Relaxed structures from a DFT study of Nb2P (Pmma)

They can include metastable forms and reference structures, such as a clean host or a free molecule. Learned potentials proposed many of the starting structures, and made any amorphous part.

A crystal (Nb2P), relaxed in rev-vdW-DF2:
{"group": "Pmma", "cell": {"a": 18.016, "b": 3.443, "c": 13.863}, "sites": [["Nb", "2a", 0, 0, 0], ["Nb", "2d", 0, 0.5, 0.5], ["Nb", "2e", 0.25, 0, 0.118], ["Nb", "2e", 0.25, 0, 0.3861], ["Nb", "2e", 0.25, 0, 0.8887], ["Nb", "2f", 0.25, 0.5, 0.5607], ["Nb", "4i", 0.0619, 0, 0.3432], ["Nb", "4i", 0.1207, 0, 0.5697], ["Nb", "4j", 0.0009, 0.5, 0.1612], ["Nb", "4j", 0.143, 0.5, 0.0037], ["Nb", "4j", 0.1626, 0.5, 0.7618], ["Nb", "4j", 0.1653, 0.5, 0.2406], ["P", "2e", 0.25, 0, 0.6901], ["P", "4i", 0.1038, 0, 0.1365], ["P", "4i", 0.1045, 0, 0.8726], ["P", "4j", 0.0454, 0.5, 0.6709], ["P", "4j", 0.1438, 0.5, 0.4316]]}
